Relaxed structures: Immm Ti3B4(001) on Fm-3m Li2Te(110)

6 cells of Ti3B4(001) on 2 of Li2Te(110), with [110] along [1-10]; the film is strained by +4.9% and −4.3% in the plane and +0.6% along its normal. The learned potential PET-MAD placed the film on the substrate, for up to three pairs of terminations. DFT then relaxed up to 6 Å on each side of the interface, with the rest of the substrate held and the rest of the film rigid, and the same atoms of each slab alone.

The interface (48 B, 32 Li, 16 Te and 36 Ti atoms), relaxed in r2SCAN+rVV10:
132
Lattice="4.5849 0 0 0 12.968 0 0 0 43.2" pbc="T T F"
Te 2.301 3.242 6.544
Te 2.301 9.726 6.544
Li 0.009 1.809 6.716
Li 0.006 4.674 6.718
Li 0.009 8.293 6.716
Li 0.006 11.158 6.718
Te 0.003 0 8.805
Li 2.294 1.647 8.822
Li 2.293 4.837 8.817
Te 0.003 6.484 8.805
Li 2.294 8.131 8.822
Li 2.293 11.321 8.817
Li 0 1.621 11.112
Te 2.292 3.242 11.112
Li 0 4.863 11.112
Li 0 8.105 11.112
Te 2.292 9.726 11.112
Li 0 11.347 11.112
Te 0 0 13.404
Li 2.292 1.621 13.404
Li 2.292 4.863 13.404
Te 0 6.484 13.404
Li 2.292 8.105 13.404
Li 2.292 11.347 13.404
Li 0 1.621 15.697
Te 2.292 3.242 15.697
Li 0 4.863 15.697
Li 0 8.105 15.697
Te 2.292 9.726 15.697
Li 0 11.347 15.697
Te 0 0 17.989
Li 2.292 1.621 17.989
Li 2.292 4.863 17.989
Te 0 6.484 17.989
Li 2.292 8.105 17.989
Li 2.292 11.347 17.989
Li 4.451 1.588 20.211
Te 2.289 3.241 20.249
Li 0.127 4.893 20.213
Li 0.129 8.073 20.22
Li 4.451 11.377 20.216
Te 2.289 9.726 20.259
Te 3.721 0.008 22.608
Te 0.846 6.473 22.61
Li 1.303 2.134 22.699
Li 3.259 4.347 22.699
Li 3.296 8.63 22.708
Li 1.266 10.817 22.707
Ti 1.171 -0.001 24.787
Ti 3.463 2.09 24.799
Ti 1.098 4.39 24.799
Ti 3.39 6.481 24.787
Ti 1.071 8.56 24.789
Ti 3.49 10.888 24.789
B 1.153 2.157 25.527
B 3.407 4.323 25.527
B 3.401 8.642 25.524
B 1.159 10.806 25.524
B 3.442 -0.001 25.691
B 1.118 6.481 25.691
B 2.28 3.24 26.409
B 4.572 9.724 26.414
B 0.009 1.079 26.461
B 4.552 5.401 26.461
B 2.263 7.57 26.463
B 2.297 11.877 26.463
Ti 2.285 1.079 27.338
Ti 4.572 3.24 27.308
Ti 2.275 5.401 27.338
Ti 4.557 7.563 27.34
Ti 2.28 9.724 27.308
Ti 0.003 11.884 27.34
B 4.584 1.084 28.23
B 2.28 3.24 28.212
B 4.561 5.395 28.23
B 2.278 7.568 28.229
B 4.572 9.724 28.212
B 2.282 11.88 28.229
B 1.137 2.161 29.134
B 3.423 4.318 29.134
B 1.129 6.483 29.137
B 3.423 8.646 29.135
B 1.136 10.802 29.135
B 3.431 12.965 29.137
Ti 3.426 2.159 29.895
Ti 1.133 4.32 29.895
Ti 3.426 6.482 29.895
Ti 1.133 8.643 29.895
Ti 3.426 10.804 29.895
Ti 1.133 12.966 29.895
Ti 1.132 2.16 31.646
Ti 3.425 4.321 31.646
Ti 1.132 6.482 31.646
Ti 3.425 8.644 31.646
Ti 1.132 10.805 31.646
Ti 3.425 12.966 31.646
B 3.426 2.159 32.411
B 1.134 4.32 32.411
B 3.426 6.481 32.411
B 1.134 8.643 32.411
B 3.426 10.804 32.411
B 1.134 12.966 32.411
B 2.28 1.079 33.321
B 4.572 3.241 33.321
B 2.28 5.402 33.321
B 4.572 7.564 33.321
B 2.28 9.725 33.321
B 4.572 11.886 33.321
Ti 4.571 1.078 34.213
Ti 2.279 3.24 34.213
Ti 4.571 5.401 34.213
Ti 2.279 7.562 34.213
Ti 4.571 9.724 34.213
Ti 2.279 11.885 34.213
B 2.279 1.077 35.089
B 4.572 3.239 35.089
B 2.279 5.4 35.089
B 4.572 7.561 35.089
B 2.279 9.723 35.089
B 4.572 11.884 35.089
B 3.426 2.159 36.011
B 1.134 4.321 36.011
B 3.426 6.482 36.011
B 1.134 8.643 36.011
B 3.426 10.804 36.011
B 1.134 12.966 36.011
Ti 1.132 2.159 36.716
Ti 3.425 4.321 36.716
Ti 1.132 6.482 36.716
Ti 3.425 8.643 36.716
Ti 1.132 10.805 36.716
Ti 3.425 12.966 36.716

The strained slab of Immm Ti3B4(001) alone (48 B and 36 Ti atoms), relaxed in r2SCAN+rVV10:
84
Lattice="4.5849 0 0 0 12.968 0 0 0 25.6" pbc="T T F"
Ti 3.425 2.16 6.878
Ti 1.132 4.321 6.878
Ti 3.425 6.482 6.878
Ti 1.132 8.644 6.878
Ti 3.425 10.805 6.878
Ti 1.132 12.966 6.878
B 1.133 2.16 7.595
B 3.425 4.321 7.595
B 1.133 6.482 7.595
B 3.425 8.644 7.595
B 1.133 10.805 7.595
B 3.425 12.966 7.595
B 4.571 1.079 8.492
B 2.279 3.24 8.491
B 4.571 5.402 8.492
B 2.279 7.563 8.492
B 4.571 9.724 8.492
B 2.279 11.886 8.492
Ti 2.279 1.079 9.371
Ti 4.571 3.24 9.371
Ti 2.279 5.402 9.371
Ti 4.571 7.563 9.371
Ti 2.279 9.724 9.371
Ti 4.571 11.886 9.371
B 4.571 1.079 10.262
B 2.279 3.24 10.262
B 4.571 5.402 10.262
B 2.279 7.563 10.262
B 4.571 9.724 10.262
B 2.279 11.886 10.262
B 1.133 2.16 11.18
B 3.425 4.321 11.18
B 1.133 6.482 11.18
B 3.425 8.644 11.18
B 1.133 10.805 11.18
B 3.425 12.966 11.18
Ti 3.425 2.16 11.924
Ti 1.133 4.321 11.924
Ti 3.425 6.482 11.924
Ti 1.133 8.644 11.924
Ti 3.425 10.805 11.924
Ti 1.133 12.966 11.924
Ti 3.424 -0.001 13.676
Ti 1.131 2.16 13.676
Ti 3.424 4.322 13.676
Ti 1.131 6.483 13.676
Ti 3.424 8.644 13.676
Ti 1.131 10.806 13.676
B 3.425 2.159 14.441
B 1.133 4.321 14.441
B 3.425 6.482 14.441
B 1.133 8.643 14.441
B 3.425 10.805 14.441
B 1.133 12.966 14.441
B 2.279 1.08 15.351
B 4.572 3.241 15.351
B 2.279 5.403 15.351
B 4.572 7.564 15.351
B 2.279 9.726 15.351
B 4.572 11.887 15.351
Ti 4.571 1.079 16.243
Ti 2.278 3.24 16.243
Ti 4.571 5.402 16.243
Ti 2.278 7.563 16.243
Ti 4.571 9.724 16.243
Ti 2.278 11.886 16.243
B 2.279 1.078 17.119
B 4.571 3.239 17.119
B 2.279 5.401 17.119
B 4.571 7.562 17.119
B 2.279 9.723 17.119
B 4.571 11.885 17.119
B 3.425 2.16 18.041
B 1.133 4.321 18.041
B 3.425 6.482 18.041
B 1.133 8.644 18.041
B 3.425 10.805 18.041
B 1.133 12.966 18.041
Ti 3.424 -0.001 18.746
Ti 1.131 2.16 18.746
Ti 3.424 4.321 18.746
Ti 1.131 6.483 18.746
Ti 3.424 8.644 18.746
Ti 1.131 10.805 18.746
